Relaxed structures from a DFT study of these cases:
- (cyclopentadienyl)tris(dimethylamido)hafnium adsorbed on a full inhibitor layer of 2,2,6,6-tetramethyl-3,5-heptanedione (enol) (bound by Hthd + OH* → C11H19O2* + H2O; 1.4 per nm²) on amorphous SiO2 with 4.1 OH per nm²
- the reaction O-H* + HfCp(NMe2)3 → O-Hf(C5H5)(NMe2)2* + HNMe2 (HfCp(NMe2)3 = (cyclopentadienyl)tris(dimethylamido)hafnium) at a full inhibitor layer of 2,2,6,6-tetramethyl-3,5-heptanedione (enol) (bound by Hthd + OH* → C11H19O2* + H2O; 1.4 per nm²) on amorphous SiO2 with 4.1 OH per nm²
- the reaction [C11H19O2]* + HfCp(NMe2)3 → NMe2* + [C11H19O2]Hf(C5H5)(NMe2)2 (HfCp(NMe2)3 = (cyclopentadienyl)tris(dimethylamido)hafnium) at a full inhibitor layer of 2,2,6,6-tetramethyl-3,5-heptanedione (enol) (bound by Hthd + OH* → C11H19O2* + H2O; 1.4 per nm²) on amorphous SiO2 with 4.1 OH per nm²
- (cyclopentadienyl)tris(dimethylamido)hafnium adsorbed on a full inhibitor layer of 2,2,6,6-tetramethyl-3,5-heptanedione (enol) (bound by Hthd + OH* → C11H19O2* + H2O; 1.4 per nm²), less one molecule per cell, on amorphous SiO2 with 4.1 OH per nm²
- the reaction O-H* + HfCp(NMe2)3 → O-Hf(C5H5)(NMe2)2* + HNMe2 (HfCp(NMe2)3 = (cyclopentadienyl)tris(dimethylamido)hafnium) at a full inhibitor layer of 2,2,6,6-tetramethyl-3,5-heptanedione (enol) (bound by Hthd + OH* → C11H19O2* + H2O; 1.4 per nm²), less one molecule per cell, on amorphous SiO2 with 4.1 OH per nm²
- the reaction [C11H19O2]* + HfCp(NMe2)3 → NMe2* + [C11H19O2]Hf(C5H5)(NMe2)2* (HfCp(NMe2)3 = (cyclopentadienyl)tris(dimethylamido)hafnium) at a full inhibitor layer of 2,2,6,6-tetramethyl-3,5-heptanedione (enol) (bound by Hthd + OH* → C11H19O2* + H2O; 1.4 per nm²), less one molecule per cell, on amorphous SiO2 with 4.1 OH per nm²

They can include metastable forms and reference structures, such as a clean host or a free molecule. Learned potentials proposed many of the starting structures, and made any amorphous part.

A slab (C33H71HfN3O62Si29), relaxed in r2SCAN+rVV10 with the first 34 atoms held:
199
Lattice="12.0481 0 0 -0.1842 12.0409 0 0 0 30" pbc="T T F"
H 6.495 8.504 6
H 1.397 2.37 6.221
H 5.891 4.253 6.189
H 11.44 11.547 6.236
O 0.269 11.591 6.618
O 0.771 2.226 6.933
O 8.161 3.645 7.092
H 10.633 4.226 7.212
Si 6.606 3.958 7.436
Si 6.571 8.685 7.449
Si 0.771 0.764 7.654
O 7.192 10.182 7.744
H 2.94 4.14 7.884
Si 9.444 3.98 8.027
O 5.941 2.668 8.148
O 7.549 7.546 8.092
O 5.076 8.57 8.086
O 2.237 0.405 8.21
O 6.488 5.182 8.481
O 9.145 0.083 8.704
O 11.695 0.874 8.784
O 9.067 5.368 8.81
O 3.884 10.753 8.875
O 9.703 2.679 8.951
Si 7.654 6.183 8.968
Si 7.948 10.878 9.001
Si 3.326 0.06 9.346
Si 10.2 1.178 9.301
Si 4.285 9.267 9.312
O 8.806 9.659 9.647
O 2.968 8.441 9.835
O 6.863 11.426 10.101
O 5.329 9.28 10.562
O 2.308 11.819 10.685
Si 2.992 4.296 9.34
O 3.004 5.89 9.492
O 4.478 1.158 9.665
Si 5.361 2.518 9.662
O 4.359 3.731 9.993
O 1.769 3.615 10.169
O 7.309 6.477 10.513
Si 2.85 7.03 10.595
O 6.557 2.66 10.766
O 10.318 1.049 10.893
Si 9.208 9.5 11.215
O 1.416 6.803 11.324
O 10.691 10.042 11.464
O 11.741 3.174 11.647
O 4.134 7.049 11.602
Si 1.305 3.306 11.697
O 9.031 7.984 11.724
Si 7.097 11.483 11.72
O 9.078 3.138 11.867
Si 7.689 7.104 11.946
Si 4.983 8.41 11.926
O 7.918 0.873 12.041
Si 10.467 2.233 11.985
Si 7.592 2.441 11.992
Si 2.025 0.312 12.128
O 8.185 10.373 12.103
O 2.036 1.942 12.22
O 0.332 11.866 12.314
O 6.425 7.971 12.515
O 1.695 4.577 12.665
Si 1.177 6.122 12.783
Si 11.475 10.617 12.752
O 5.883 11.32 12.788
O 4.008 9.275 12.885
O 8.027 5.946 12.996
O 0.368 9.37 13.192
O 2.752 11.638 13.265
O 10.658 1.629 13.43
O 11.718 6.132 13.395
O 7.038 2.831 13.464
H 9.275 3.873 13.596
O 1.946 7.177 13.777
O 10.491 11.172 13.914
Si 3.374 10.306 13.959
H 5.162 5.14 14.196
Si 1.154 8.515 14.316
Si 5.937 11.394 14.445
O 9.264 4.235 14.498
Si 8.571 5.7 14.501
Si 10.243 0.56 14.64
O 8.704 1.097 14.789
Si 7.347 1.974 14.84
H 5.473 7.564 14.782
O 6.147 0.887 14.944
H 3.553 5.099 14.929
Si 11.272 6.557 14.927
O 9.669 6.827 14.895
O 2.274 9.533 14.888
H 2.258 1.672 15.032
O 4.534 10.779 14.965
C 4.619 4.977 15.127
O 7.1 10.479 15.079
H 1.089 2.986 15.283
O 0.025 7.937 15.33
O 7.212 5.841 15.381
H 3.815 7.564 15.408
H 7.933 10.873 15.376
H 4.8 3.951 15.455
O 11.445 1.259 15.632
C 4.861 7.413 15.671
C 1.85 2.373 15.765
O 11.669 5.435 16.015
H 2.661 3.025 16.091
O 9.592 11.482 16.128
O 7.275 2.89 16.163
C 5.035 5.987 16.213
H 8.026 3.488 16.295
H 5.143 8.158 16.414
H 10.897 5.047 16.465
C 6.506 5.803 16.495
H 8.621 9.088 16.489
C 0.126 0.759 16.587
H 2.788 0.054 16.981
C 1.293 1.633 16.986
H 10.134 8.302 16.95
O 9.18 4.964 17.063
C 10.354 11.096 17.074
H 3.113 5.889 17.157
C 9.279 8.861 17.327
C 11.633 11.645 17.255
C 4.161 5.787 17.448
H 4.32 10.332 17.381
H 11.948 3.222 17.519
C 2.409 0.831 17.651
C 7.055 5.666 17.738
H 5.466 0.336 17.869
H 3.237 1.506 17.878
H 4.298 4.788 17.874
H 7.76 11.019 17.938
C 0.715 2.663 17.98
C 8.424 5.333 17.984
H 8.73 8.22 18.022
H 0.218 11.284 18.046
C 9.744 10.121 18.065
H 4.36 6.533 18.219
H 7.012 1.068 18.32
H 1.499 3.372 18.256
C 4.217 9.753 18.288
H 2.106 0.368 18.591
C 5.968 0.933 18.632
H 5.515 1.938 18.618
H 6.383 5.762 18.576
H 6.305 9.1 18.692
H 2.03 9.825 18.673
C 8.535 10.84 18.683
H 11.032 5.086 18.794
H 11.602 9.226 18.781
H 0.347 2.174 18.886
C 5.263 9.09 18.977
C 3.008 9.465 18.959
H 10.539 6.751 19.091
H 8.821 11.801 19.119
H 9.461 3.186 19.189
C 10.713 9.724 19.177
C 8.955 5.29 19.419
C 10.423 5.722 19.435
H 8.116 10.225 19.481
H 7.817 3.463 19.779
C 8.848 3.814 19.839
H 10.212 9.022 19.847
H 11.024 10.584 19.772
N 5.87 0.323 19.946
H 8.073 7.192 20.035
C 4.698 8.4 20.074
C 3.302 8.634 20.064
C 8.147 6.159 20.386
H 10.812 5.654 20.453
H 7.136 5.778 20.536
H 7.719 1.138 20.578
Hf 4.433 10.868 20.571
H 0.673 11.918 20.594
H 2.265 1.809 20.675
H 5.235 7.81 20.802
H 2.594 8.25 20.783
C 6.666 1.082 20.893
H 9.192 3.693 20.87
H 6.309 2.123 20.975
H 1.307 10.322 21.05
N 2.727 11.875 21.086
H 3.958 1.66 21.177
C 2.955 1.264 21.34
C 1.379 11.39 21.26
H 8.64 6.17 21.361
H 6.949 9.662 21.564
H 6.624 0.635 21.887
H 1.019 11.556 22.287
H 2.657 1.498 22.374
N 5.212 10.494 22.417
C 6.494 9.836 22.544
H 6.413 8.861 23.052
H 7.203 10.446 23.125
H 3.665 11.256 23.599
C 4.623 10.748 23.712
H 4.455 9.817 24.275
H 5.278 11.381 24.332

A slab (C33H71HfN3O62Si29), relaxed in r2SCAN+rVV10 with the first 34 atoms held:
199
Lattice="12.0481 0 0 -0.1842 12.0409 0 0 0 30" pbc="T T F"
H 6.495 8.504 6
H 1.397 2.37 6.221
H 5.891 4.253 6.189
H 11.44 11.547 6.236
O 0.269 11.591 6.618
O 0.771 2.226 6.933
O 8.161 3.645 7.092
H 10.633 4.226 7.212
Si 6.606 3.958 7.436
Si 6.571 8.685 7.449
Si 0.771 0.764 7.654
O 7.192 10.182 7.744
H 2.94 4.14 7.884
Si 9.444 3.98 8.027
O 5.941 2.668 8.148
O 7.549 7.546 8.092
O 5.076 8.57 8.086
O 2.237 0.405 8.21
O 6.488 5.182 8.481
O 9.145 0.083 8.704
O 11.695 0.874 8.784
O 9.067 5.368 8.81
O 3.884 10.753 8.875
O 9.703 2.679 8.951
Si 7.654 6.183 8.968
Si 7.948 10.878 9.001
Si 3.326 0.06 9.346
Si 10.2 1.178 9.301
Si 4.285 9.267 9.312
O 8.806 9.659 9.647
O 2.968 8.441 9.835
O 6.863 11.426 10.101
O 5.329 9.28 10.562
O 2.308 11.819 10.685
Si 2.989 4.297 9.338
O 2.998 5.892 9.489
O 4.476 1.159 9.664
Si 5.357 2.519 9.66
O 4.356 3.733 9.992
O 1.764 3.618 10.165
O 7.32 6.467 10.522
Si 2.848 7.03 10.594
O 6.551 2.657 10.764
O 10.319 1.051 10.892
Si 9.205 9.503 11.219
O 1.416 6.807 11.329
O 10.686 10.042 11.488
O 11.735 3.184 11.64
O 4.135 7.044 11.597
Si 1.299 3.309 11.691
O 9.027 7.987 11.728
Si 7.095 11.489 11.717
O 9.07 3.148 11.847
Si 4.979 8.407 11.922
O 7.922 0.876 12.041
Si 10.459 2.244 11.974
Si 7.589 2.443 11.987
Si 7.686 7.108 11.955
Si 2.023 0.307 12.128
O 8.178 10.375 12.102
O 2.026 1.938 12.206
O 0.334 11.855 12.329
O 6.418 7.973 12.518
O 1.693 4.577 12.662
Si 1.183 6.125 12.789
Si 11.464 10.619 12.78
O 5.869 11.335 12.771
O 4.001 9.269 12.878
O 8.016 5.981 13.043
O 0.341 9.367 13.243
O 2.753 11.637 13.267
O 10.638 1.646 13.42
O 11.726 6.144 13.409
O 7.039 2.837 13.458
H 9.275 3.899 13.542
O 1.958 7.177 13.781
O 10.483 11.198 13.931
Si 3.381 10.304 13.955
Si 1.162 8.506 14.338
Si 5.938 11.403 14.427
O 9.3 4.239 14.452
H 5.058 5.396 14.466
Si 8.602 5.697 14.522
Si 10.245 0.595 14.652
H 2.212 1.858 14.72
O 8.7 1.106 14.805
Si 7.341 1.982 14.838
O 6.142 0.892 14.935
O 2.291 9.525 14.893
Si 11.307 6.535 14.959
O 9.703 6.807 14.963
H 5.687 7.768 15.002
O 7.121 10.489 15.026
O 4.549 10.767 14.953
H 1.035 3.094 15.207
H 7.952 10.885 15.318
C 4.604 5.272 15.449
H 3.537 5.485 15.364
O 0.064 7.907 15.378
C 1.862 2.473 15.549
O 7.287 5.811 15.475
O 11.453 1.338 15.612
H 2.683 3.127 15.846
H 4.737 4.233 15.757
H 4.107 7.94 15.786
C 5.152 7.673 15.947
O 11.724 5.39 16.014
O 7.259 2.908 16.149
O 9.658 11.556 16.176
H 8.037 3.467 16.32
C 0.252 0.769 16.421
H 10.972 4.894 16.385
H 2.662 11.995 16.394
C 5.222 6.234 16.482
C 6.678 5.866 16.644
C 1.469 1.604 16.745
H 5.582 8.385 16.653
H 9.426 8.587 16.732
C 10.52 11.113 17.006
C 11.838 11.599 17.024
C 2.648 0.721 17.144
O 9.274 4.692 17.061
H 8.106 9.692 17.124
H 3.542 1.337 17.227
C 8.988 9.195 17.525
H 0.252 3.179 17.637
H 3.396 6.378 17.599
H 3.266 9.898 17.587
H 5.582 10.609 17.563
H 0.525 11.157 17.675
C 7.285 5.636 17.848
C 4.442 6.128 17.788
C 1.07 2.517 17.923
H 5.042 2.7 17.981
C 8.613 5.13 18.024
H 2.501 0.233 18.107
H 11.692 8.811 18.109
C 10.002 10.192 18.094
H 5.776 1.107 18.179
H 1.93 3.133 18.198
H 4.482 5.114 18.191
H 8.658 8.526 18.325
H 4.816 6.82 18.547
H 11.278 5.071 18.643
C 5.596 10.423 18.647
H 8.531 11.723 18.614
C 5.607 2.062 18.679
H 6.684 5.803 18.726
C 3.308 9.801 18.681
H 0.768 1.932 18.795
H 6.583 2.55 18.808
H 5.899 9.373 18.794
C 11.124 9.435 18.804
H 3.542 8.748 18.898
H 9.884 3.003 18.995
H 10.62 6.667 18.984
H 2.313 10.008 19.075
H 6.37 11.05 19.094
C 9.305 11.129 19.104
C 10.65 5.634 19.332
H 11.812 10.107 19.32
N 4.299 10.689 19.253
C 9.24 5.037 19.42
H 10.684 8.79 19.566
H 10.023 11.807 19.572
C 9.347 3.545 19.775
N 4.918 1.897 19.945
H 8.361 3.09 19.896
H 3.922 3.769 19.931
H 8.836 10.529 19.888
H 1.137 11.753 20.051
H 11.116 5.616 20.32
H 8.309 6.826 20.256
C 4.642 3.188 20.53
C 8.444 5.769 20.499
H 5.56 3.795 20.597
Hf 4.468 0.063 20.727
H 9.89 3.431 20.717
H 7.459 5.324 20.655
C 1.732 11.883 20.943
H 1.996 2.055 21.139
H 8.981 5.709 21.448
C 2.265 1.082 21.522
H 4.24 3.097 21.541
H 2.231 9.792 21.537
N 6.064 11.694 21.647
H 8.261 0.297 21.686
H 7.045 1.587 21.704
H 5.589 9.651 21.731
H 7.323 9.996 21.708
C 2.302 10.852 21.731
C 7.269 0.584 22.071
C 6.351 10.349 22.092
C 3.06 0.821 22.662
C 3.007 11.457 22.794
H 7.357 0.632 23.169
H 6.393 10.269 23.191
H 3.496 1.558 23.319
H 3.563 10.944 23.564

A slab (C33H71HfN3O62Si29), relaxed in r2SCAN+rVV10 with the first 34 atoms held:
199
Lattice="12.0481 0 0 -0.1842 12.0409 0 0 0 30" pbc="T T F"
H 6.495 8.504 6
H 1.397 2.37 6.221
H 5.891 4.253 6.189
H 11.44 11.547 6.236
O 0.269 11.591 6.618
O 0.771 2.226 6.933
O 8.161 3.645 7.092
H 10.633 4.226 7.212
Si 6.606 3.958 7.436
Si 6.571 8.685 7.449
Si 0.771 0.764 7.654
O 7.192 10.182 7.744
H 2.94 4.14 7.884
Si 9.444 3.98 8.027
O 5.941 2.668 8.148
O 7.549 7.546 8.092
O 5.076 8.57 8.086
O 2.237 0.405 8.21
O 6.488 5.182 8.481
O 9.145 0.083 8.704
O 11.695 0.874 8.784
O 9.067 5.368 8.81
O 3.884 10.753 8.875
O 9.703 2.679 8.951
Si 7.654 6.183 8.968
Si 7.948 10.878 9.001
Si 3.326 0.06 9.346
Si 10.2 1.178 9.301
Si 4.285 9.267 9.312
O 8.806 9.659 9.647
O 2.968 8.441 9.835
O 6.863 11.426 10.101
O 5.329 9.28 10.562
O 2.308 11.819 10.685
Si 2.991 4.296 9.341
O 2.995 5.892 9.491
O 4.478 1.16 9.664
Si 5.361 2.518 9.663
O 4.361 3.734 9.992
O 1.77 3.613 10.172
O 7.318 6.471 10.518
Si 2.847 7.03 10.597
O 6.559 2.658 10.766
O 10.319 1.05 10.894
Si 9.204 9.501 11.217
O 1.416 6.804 11.335
O 10.688 10.044 11.466
O 4.135 7.043 11.598
O 11.746 3.171 11.656
Si 1.309 3.306 11.702
O 9.03 7.985 11.728
Si 7.092 11.485 11.716
O 9.082 3.138 11.867
Si 4.982 8.406 11.923
O 7.917 0.872 12.049
Si 10.469 2.232 11.99
Si 7.597 2.442 11.993
Si 7.689 7.102 11.952
Si 2.025 0.312 12.128
O 8.178 10.374 12.101
O 2.042 1.941 12.222
O 0.329 11.872 12.314
O 6.422 7.97 12.514
O 1.702 4.576 12.669
Si 1.182 6.12 12.795
Si 11.474 10.62 12.752
O 5.854 11.327 12.754
O 4.001 9.263 12.881
O 8.022 5.956 13.019
O 0.377 9.378 13.188
O 2.751 11.629 13.259
O 10.655 1.631 13.439
O 11.728 6.121 13.421
O 7.049 2.839 13.464
H 9.28 3.877 13.627
O 1.948 7.179 13.785
O 10.488 11.172 13.912
Si 3.375 10.3 13.955
H 5.18 5.104 14.245
Si 1.156 8.52 14.315
Si 5.931 11.393 14.41
O 9.261 4.245 14.525
Si 8.57 5.711 14.523
Si 10.237 0.556 14.645
O 8.705 1.097 14.805
Si 7.345 1.97 14.836
H 5.442 7.512 14.767
O 6.146 0.884 14.911
Si 11.277 6.563 14.947
O 9.675 6.836 14.909
O 2.28 9.532 14.892
H 3.559 5.095 14.956
O 7.112 10.467 14.979
O 4.539 10.772 14.954
H 2.382 1.396 15.055
H 1.247 2.758 15.176
C 4.621 4.961 15.171
O 0.021 7.955 15.328
H 7.937 10.834 15.329
O 7.228 5.861 15.424
H 4.782 3.936 15.513
H 3.826 7.583 15.492
O 11.426 1.23 15.66
C 1.967 2.151 15.725
C 4.88 7.398 15.694
H 2.786 2.795 16.049
O 11.677 5.466 16.055
O 9.568 11.435 16.131
O 7.259 2.88 16.163
H 8.014 3.471 16.299
C 5.044 5.975 16.251
H 5.238 8.146 16.402
H 9.108 8.622 16.396
H 10.915 5.1 16.541
C 6.513 5.786 16.535
C 0.144 0.66 16.552
C 1.328 1.503 16.96
C 10.379 10.973 16.996
O 9.204 4.989 17.108
H 7.877 9.678 17.088
C 11.677 11.5 17.139
H 2.612 11.944 17.095
H 3.123 5.899 17.203
H 0.001 3.187 17.33
C 8.761 9.087 17.32
H 5.284 11.343 17.44
H 5.416 1.065 17.496
C 4.171 5.78 17.488
H 3.802 9.757 17.456
C 2.378 0.698 17.718
H 11.504 8.532 17.675
H 6.923 0.237 17.838
C 7.052 5.611 17.776
C 0.751 2.608 17.868
H 4.295 4.775 17.903
H 0.304 11.068 17.857
C 5.831 0.173 17.982
H 3.2 1.36 18.001
C 8.426 5.294 18.031
H 8.461 8.291 18.005
C 9.853 9.934 17.973
H 1.555 3.286 18.165
H 4.385 6.515 18.267
C 3.938 9.319 18.434
C 10.976 9.031 18.49
H 1.994 0.258 18.64
H 6.371 5.66 18.611
H 6.156 9.176 18.626
H 0.302 2.181 18.769
H 8.43 11.354 18.839
H 10.832 4.311 19.015
H 10.866 6.069 19.035
C 5.176 9 19.047
H 10.54 8.267 19.136
H 1.849 9.054 19.129
H 11.695 9.583 19.097
C 9.253 10.713 19.162
C 2.906 8.942 19.316
N 5.483 0.117 19.388
H 8.718 3.041 19.408
C 8.911 5.209 19.482
C 10.438 5.191 19.521
H 5.583 2.221 19.625
H 10.006 11.329 19.659
H 7.105 1.366 19.898
H 8.864 9.995 19.89
C 6.016 1.297 20.045
H 7.285 3.858 20.044
C 8.376 3.874 20.027
H 8.705 7.329 19.973
C 8.371 6.357 20.342
C 4.903 8.424 20.311
H 7.282 6.368 20.378
C 3.495 8.396 20.481
Hf 4.23 10.802 20.497
H 10.777 5.17 20.56
H 0.365 11.452 20.603
H 1.862 1.485 20.701
H 8.74 3.721 21.046
H 5.635 8.094 21.033
H 5.824 1.281 21.12
N 2.424 11.576 21.082
H 3.567 1.415 21.157
H 1.11 9.937 21.158
C 2.589 0.963 21.343
H 7.065 10.813 21.279
C 1.111 11.019 21.294
H 8.737 6.244 21.366
H 2.971 8.03 21.353
C 6.661 10.814 22.296
N 5.224 10.976 22.273
H 0.747 11.227 22.313
H 2.316 1.177 22.388
H 6.969 9.874 22.785
H 7.151 11.636 22.842
C 4.671 11.019 23.607
H 3.589 11.152 23.564
H 4.88 10.095 24.172
H 5.097 11.851 24.19

A slab (C22H48O62Si29), relaxed in r2SCAN+rVV10 with the first 34 atoms held:
161
Lattice="12.0481 0 0 -0.1842 12.0409 0 0 0 30" pbc="T T F"
H 6.495 8.504 6
H 1.397 2.37 6.221
H 5.891 4.253 6.189
H 11.44 11.547 6.235
O 0.269 11.591 6.618
O 0.771 2.226 6.933
O 8.161 3.645 7.092
H 10.633 4.226 7.212
Si 6.606 3.958 7.436
Si 6.571 8.685 7.449
Si 0.771 0.764 7.654
O 7.192 10.182 7.744
H 2.94 4.14 7.884
Si 9.444 3.98 8.027
O 5.941 2.668 8.148
O 7.549 7.546 8.092
O 5.076 8.57 8.086
O 2.237 0.405 8.21
O 6.488 5.182 8.481
O 9.145 0.083 8.704
O 11.695 0.874 8.784
O 9.067 5.368 8.81
O 3.884 10.753 8.875
O 9.703 2.679 8.951
Si 7.654 6.183 8.968
Si 7.948 10.878 9.001
Si 3.326 0.06 9.346
Si 10.2 1.178 9.301
Si 4.285 9.267 9.312
O 8.806 9.659 9.647
O 2.968 8.441 9.835
O 6.863 11.426 10.101
O 5.329 9.28 10.562
O 2.308 11.819 10.685
Si 2.993 4.295 9.339
O 2.999 5.891 9.486
O 4.477 1.16 9.664
Si 5.361 2.517 9.663
O 4.361 3.733 9.993
O 1.771 3.615 10.17
O 7.32 6.468 10.521
Si 2.848 7.029 10.592
O 6.556 2.651 10.768
O 10.32 1.057 10.895
Si 9.203 9.5 11.217
O 1.416 6.801 11.327
O 10.686 10.044 11.465
O 11.742 3.181 11.649
O 4.135 7.041 11.594
Si 1.306 3.307 11.697
O 9.028 7.984 11.728
Si 7.093 11.486 11.716
O 9.075 3.143 11.871
Si 4.982 8.404 11.922
O 7.926 0.869 12.05
Si 10.467 2.241 11.989
Si 7.594 2.437 11.996
Si 7.687 7.103 11.955
Si 2.024 0.311 12.126
O 8.175 10.37 12.1
O 2.034 1.94 12.217
O 0.331 11.866 12.318
O 6.418 7.967 12.518
O 1.701 4.576 12.667
Si 1.182 6.122 12.789
Si 11.468 10.62 12.754
O 5.858 11.336 12.758
O 4.003 9.261 12.882
O 8.019 5.968 13.035
O 0.357 9.371 13.201
O 2.756 11.629 13.253
O 10.661 1.644 13.438
O 11.728 6.128 13.414
O 7.041 2.825 13.467
H 9.245 3.893 13.626
O 1.952 7.182 13.776
O 10.478 11.182 13.904
Si 3.38 10.302 13.952
H 5.079 5.551 14.253
Si 1.157 8.518 14.315
Si 5.938 11.39 14.415
O 9.237 4.253 14.528
Si 8.568 5.73 14.539
Si 10.255 0.569 14.649
O 8.724 1.12 14.825
Si 7.349 1.97 14.845
O 6.162 0.872 14.938
H 2.488 1.341 14.933
Si 11.289 6.556 14.948
O 9.69 6.839 14.923
O 2.279 9.535 14.884
O 4.544 10.772 14.95
O 7.126 10.461 14.97
H 1.332 2.684 15.077
H 3.513 5.45 15.066
H 5.59 7.882 15.089
C 4.585 5.295 15.19
O 0.04 7.939 15.342
H 7.95 10.834 15.31
H 4.767 4.237 15.395
O 7.231 5.928 15.448
O 11.488 1.228 15.633
C 2.071 2.086 15.611
H 3.939 7.89 15.732
H 2.884 2.743 15.923
O 11.696 5.44 16.038
C 4.978 7.658 15.963
O 9.613 11.471 16.139
O 7.245 2.897 16.16
H 7.999 3.491 16.282
C 5.085 6.174 16.352
C 0.238 0.62 16.471
H 10.936 5.037 16.495
H 9.134 8.612 16.472
C 6.546 5.871 16.578
H 5.301 8.308 16.779
C 1.461 1.425 16.852
H 2.633 11.759 16.94
C 10.448 10.976 16.964
C 11.77 11.452 17.044
O 9.216 4.953 17.078
H 7.922 9.718 17.126
H 0.252 3.181 17.286
H 3.182 6.095 17.338
C 8.801 9.126 17.374
C 2.518 0.571 17.552
C 4.228 5.904 17.587
H 3.408 1.181 17.72
H 11.516 8.523 17.738
H 0.417 10.984 17.717
C 0.958 2.53 17.802
C 7.092 5.606 17.798
H 4.314 4.864 17.912
C 8.448 5.204 18.024
C 9.913 9.983 17.982
H 1.807 3.138 18.121
H 8.495 8.37 18.101
H 4.494 6.557 18.421
H 2.177 0.207 18.523
C 11.015 9.075 18.536
H 6.426 5.645 18.644
H 0.481 2.105 18.689
H 8.539 11.495 18.746
H 10.817 4.081 18.879
H 10.891 5.821 19.134
H 11.764 9.628 19.105
C 9.327 10.841 19.123
H 8.648 2.814 19.174
H 10.562 8.354 19.218
C 10.443 4.894 19.498
C 8.918 4.959 19.459
H 10.096 11.454 19.598
H 7.242 3.615 19.884
C 8.333 3.595 19.87
H 8.894 10.181 19.879
H 8.766 7.035 20.11
C 8.423 6.045 20.419
H 10.777 4.728 20.524
H 7.336 6.073 20.496
H 8.687 3.33 20.87
H 8.819 5.85 21.419

A slab (C22H48O62Si29), relaxed in r2SCAN+rVV10 with the first 34 atoms held:
161
Lattice="12.0481 0 0 -0.1842 12.0409 0 0 0 30" pbc="T T F"
H 6.495 8.504 6
H 1.397 2.37 6.221
H 5.891 4.253 6.189
H 11.44 11.547 6.235
O 0.269 11.591 6.618
O 0.771 2.226 6.933
O 8.161 3.645 7.092
H 10.633 4.226 7.212
Si 6.606 3.958 7.436
Si 6.571 8.685 7.449
Si 0.771 0.764 7.654
O 7.192 10.182 7.744
H 2.94 4.14 7.884
Si 9.444 3.98 8.027
O 5.941 2.668 8.148
O 7.549 7.546 8.092
O 5.076 8.57 8.086
O 2.237 0.405 8.21
O 6.488 5.182 8.481
O 9.145 0.083 8.704
O 11.695 0.874 8.784
O 9.067 5.368 8.81
O 3.884 10.753 8.875
O 9.703 2.679 8.951
Si 7.654 6.183 8.968
Si 7.948 10.878 9.001
Si 3.326 0.06 9.346
Si 10.2 1.178 9.301
Si 4.285 9.267 9.312
O 8.806 9.659 9.647
O 2.968 8.441 9.835
O 6.863 11.426 10.101
O 5.329 9.28 10.562
O 2.308 11.819 10.685
Si 2.995 4.294 9.339
O 3.005 5.89 9.483
O 4.478 1.159 9.665
Si 5.361 2.517 9.661
O 4.362 3.732 9.993
O 1.774 3.612 10.169
O 7.317 6.468 10.52
Si 2.852 7.027 10.589
O 6.563 2.656 10.757
O 10.317 1.052 10.895
Si 9.203 9.499 11.218
O 1.42 6.799 11.319
O 10.686 10.036 11.477
O 11.74 3.183 11.635
O 4.137 7.042 11.594
Si 1.304 3.304 11.695
O 9.025 7.984 11.728
Si 7.092 11.485 11.717
O 9.078 3.136 11.876
Si 4.981 8.406 11.923
O 7.916 0.872 12.047
Si 10.473 2.237 11.986
Si 7.59 2.44 11.991
Si 7.683 7.104 11.955
Si 2.021 0.305 12.128
O 8.178 10.373 12.101
O 2.025 1.935 12.22
O 0.331 11.85 12.321
O 6.418 7.971 12.52
O 1.698 4.573 12.664
Si 1.185 6.12 12.78
Si 11.465 10.611 12.768
O 5.865 11.326 12.768
O 4.004 9.26 12.886
O 8.009 5.969 13.036
O 0.348 9.362 13.224
O 2.753 11.625 13.257
O 10.694 1.637 13.43
O 11.724 6.141 13.388
O 7.018 2.842 13.452
H 9.248 3.893 13.565
O 1.958 7.174 13.771
O 10.478 11.18 13.922
Si 3.38 10.301 13.958
Si 1.162 8.503 14.325
H 5.017 5.486 14.422
Si 5.937 11.395 14.425
O 9.257 4.235 14.475
Si 8.582 5.705 14.525
Si 10.249 0.58 14.64
O 8.723 1.16 14.772
Si 7.34 1.991 14.83
O 6.16 0.884 14.931
Si 11.297 6.536 14.933
O 9.695 6.814 14.928
O 2.284 9.525 14.89
H 2.363 1.272 15.019
O 7.122 10.48 15.017
O 4.542 10.777 14.955
H 5.653 7.85 15.05
H 1.335 2.709 15.183
H 3.496 5.521 15.322
H 7.947 10.88 15.331
C 4.566 5.323 15.4
O 0.056 7.906 15.356
O 7.248 5.868 15.455
O 11.494 1.219 15.63
C 2.028 2.051 15.705
H 4.714 4.276 15.674
H 4.053 7.977 15.802
H 2.904 2.633 15.997
O 11.709 5.389 15.989
C 5.097 7.715 15.978
O 9.537 11.536 16.119
O 7.242 2.907 16.152
H 8.009 3.482 16.3
H 10.944 4.934 16.387
C 5.172 6.259 16.464
H 8.619 9.071 16.452
C 0.135 0.683 16.598
C 6.632 5.903 16.621
H 5.504 8.407 16.719
C 1.392 1.445 16.961
O 9.257 4.821 17.025
H 10.141 8.387 17.034
C 10.244 11.145 17.104
H 2.477 11.715 17.072
C 9.228 8.898 17.339
C 11.548 11.624 17.301
H 0.239 3.245 17.39
H 3.335 6.337 17.566
C 2.412 0.553 17.672
H 7.588 11.077 17.699
H 3.331 1.122 17.822
C 7.234 5.669 17.826
C 4.385 6.113 17.765
C 0.947 2.588 17.897
C 8.567 5.184 17.999
H 8.668 8.24 18.009
C 9.557 10.203 18.077
H 0.099 11.236 18.105
H 1.821 3.183 18.17
H 4.446 5.095 18.157
H 4.731 6.808 18.533
C 8.257 10.885 18.537
H 2.065 0.222 18.653
H 11.2 5.214 18.652
H 6.622 5.804 18.701
H 0.49 2.199 18.81
H 9.914 3.042 18.836
H 11.34 9.367 19.014
H 8.465 11.833 19.039
H 10.491 6.721 19.235
H 7.744 10.228 19.244
C 10.422 9.886 19.296
C 9.161 5.001 19.399
C 10.553 5.645 19.415
H 8.311 2.998 19.585
C 9.29 3.483 19.614
H 10.684 10.787 19.856
H 9.863 9.228 19.965
H 8.141 6.679 20.346
H 11.017 5.489 20.392
C 8.309 5.612 20.51
H 9.746 3.284 20.587
H 7.338 5.12 20.601
H 8.825 5.499 21.466
